Relaxed structures: Fr2NaInBr6

One point defect at a time was put into Fr2NaInBr6: Fr vacancy; In interstitial; Fr interstitial. The perfect cell has 30 atoms. Its lattice was held, and the atoms relaxed.

Fr2NaInBr6 (Fm-3m), relaxed in r2SCAN (VASP):
{"group": "Fm-3m", "cell": {"a": 11.223}, "sites": [["Br", "24e", 0, 0, 0.2601], ["Fr", "8c", 0.25, 0.25, 0.25], ["In", "4b", 0, 0, 0.5], ["Na", "4a", 0, 0, 0]]}

Fr2NaInBr6 (Fm-3m), relaxed in PBEsol (VASP):
{"group": "Fm-3m", "cell": {"a": 11.12}, "sites": [["Br", "24e", 0, 0, 0.2596], ["Fr", "8c", 0.25, 0.25, 0.25], ["In", "4b", 0, 0, 0.5], ["Na", "4a", 0, 0, 0]]}

A neutral Fr vacancy in Fr2NaInBr6 (Fm-3m), 30-atom cell, relaxed in r2SCAN (VASP):
{"group": "I-4m2", "cell": {"a": 7.936, "c": 33.67}, "sites": [["Br", "4f", 0, 0.5, 0.0049], ["Br", "4f", 0, 0.5, 0.1642], ["Br", "4f", 0, 0.5, 0.67], ["Br", "8h", 0.2399, 0.2601, 0.75], ["Br", "16j", 0.2371, 0.2579, 0.4144], ["Fr", "2b", 0, 0, 0.5], ["Fr", "4e", 0, 0, 0.1661], ["Fr", "4e", 0, 0, 0.3324], ["In", "2d", 0, 0.5, 0.75], ["In", "4f", 0, 0.5, 0.0834], ["Na", "2c", 0, 0.5, 0.25], ["Na", "4f", 0, 0.5, 0.581]]}

A neutral Fr vacancy in Fr2NaInBr6 (Fm-3m), 30-atom cell, relaxed in PBEsol (VASP):
{"group": "I-4m2", "cell": {"a": 7.863, "c": 33.361}, "sites": [["Br", "4f", 0, 0.5, 0.0053], ["Br", "4f", 0, 0.5, 0.1648], ["Br", "4f", 0, 0.5, 0.6697], ["Br", "8h", 0.2403, 0.2597, 0.75], ["Br", "16j", 0.2366, 0.2561, 0.4131], ["Fr", "2b", 0, 0, 0.5], ["Fr", "4e", 0, 0, 0.1662], ["Fr", "4e", 0, 0, 0.3319], ["In", "2d", 0, 0.5, 0.75], ["In", "4f", 0, 0.5, 0.0839], ["Na", "2c", 0, 0.5, 0.25], ["Na", "4f", 0, 0.5, 0.5804]]}

A neutral In interstitial in Fr2NaInBr6 (Fm-3m), 30-atom cell, relaxed in r2SCAN (VASP):
{"group": "C2/m", "cell": {"a": 11.223, "b": 11.223, "c": 17.746, "beta": 108.43}, "sites": [["Br", "4h", 0, 0.2591, 0.5], ["Br", "4i", 0.0789, 0, 0.6664], ["Br", "4i", 0.0798, 0.5, 0.6591], ["Br", "4i", 0.0849, 0, 0.1737], ["Br", "4i", 0.0971, 0.5, 0.1819], ["Br", "4i", 0.2359, 0, 0.9982], ["Br", "4i", 0.2405, 0.5, 0.4993], ["Br", "8j", 0.1693, 0.2423, 0.8388], ["Fr", "4g", 0, 0.1985, 0], ["Fr", "8j", 0.1703, 0.2486, 0.3383], ["In", "2b", 0, 0.5, 0], ["In", "2d", 0, 0.5, 0.5], ["In", "4i", 0.1578, 0, 0.8253], ["Na", "2c", 0, 0, 0.5], ["Na", "4i", 0.1615, 0.5, 0.8269]]}

A neutral In interstitial in Fr2NaInBr6 (Fm-3m), 30-atom cell, relaxed in PBEsol (VASP):
{"group": "C2/m", "cell": {"a": 11.12, "b": 11.12, "c": 17.583, "beta": 108.43}, "sites": [["Br", "4h", 0, 0.2582, 0.5], ["Br", "4i", 0.0791, 0, 0.6668], ["Br", "4i", 0.0795, 0.5, 0.6598], ["Br", "4i", 0.0847, 0, 0.1729], ["Br", "4i", 0.0975, 0.5, 0.1822], ["Br", "4i", 0.2351, 0, 0.9981], ["Br", "4i", 0.2416, 0.5, 0.4998], ["Br", "8j", 0.17, 0.2424, 0.8398], ["Fr", "4g", 0, 0.1975, 0], ["Fr", "8j", 0.1704, 0.2485, 0.3383], ["In", "2b", 0, 0.5, 0], ["In", "2d", 0, 0.5, 0.5], ["In", "4i", 0.1582, 0, 0.826], ["Na", "2c", 0, 0, 0.5], ["Na", "4i", 0.1614, 0.5, 0.8274]]}

A neutral Fr interstitial in Fr2NaInBr6 (Fm-3m), 30-atom cell, relaxed in r2SCAN (VASP):
{"group": "C2/m", "cell": {"a": 11.223, "b": 11.223, "c": 17.746, "beta": 108.43}, "sites": [["Br", "4h", 0, 0.2592, 0.5], ["Br", "4i", 0.066, 0, 0.664], ["Br", "4i", 0.0866, 0.5, 0.6581], ["Br", "4i", 0.0876, 0, 0.1755], ["Br", "4i", 0.1088, 0.5, 0.1996], ["Br", "4i", 0.2184, 0, 0.9973], ["Br", "4i", 0.2376, 0.5, 0.4942], ["Br", "8j", 0.1712, 0.2425, 0.8408], ["Fr", "2b", 0, 0.5, 0], ["Fr", "4g", 0, 0.1928, 0], ["Fr", "8j", 0.1729, 0.2461, 0.3408], ["In", "2d", 0, 0.5, 0.5], ["In", "4i", 0.1544, 0, 0.8224], ["Na", "2c", 0, 0, 0.5], ["Na", "4i", 0.1593, 0.5, 0.8256]]}

A neutral Fr interstitial in Fr2NaInBr6 (Fm-3m), 30-atom cell, relaxed in PBEsol (VASP):
{"group": "C2/m", "cell": {"a": 11.12, "b": 11.12, "c": 17.583, "beta": 108.43}, "sites": [["Br", "4h", 0, 0.2583, 0.5], ["Br", "4i", 0.0615, 0, 0.6648], ["Br", "4i", 0.0882, 0, 0.1738], ["Br", "4i", 0.0894, 0.5, 0.6589], ["Br", "4i", 0.1111, 0.5, 0.2007], ["Br", "4i", 0.2181, 0, 0.9976], ["Br", "4i", 0.2378, 0.5, 0.4928], ["Br", "8j", 0.1731, 0.2423, 0.843], ["Fr", "2b", 0, 0.5, 0], ["Fr", "4g", 0, 0.1925, 0], ["Fr", "8j", 0.174, 0.2453, 0.3416], ["In", "2d", 0, 0.5, 0.5], ["In", "4i", 0.154, 0, 0.8236], ["Na", "2c", 0, 0, 0.5], ["Na", "4i", 0.1571, 0.5, 0.8263]]}
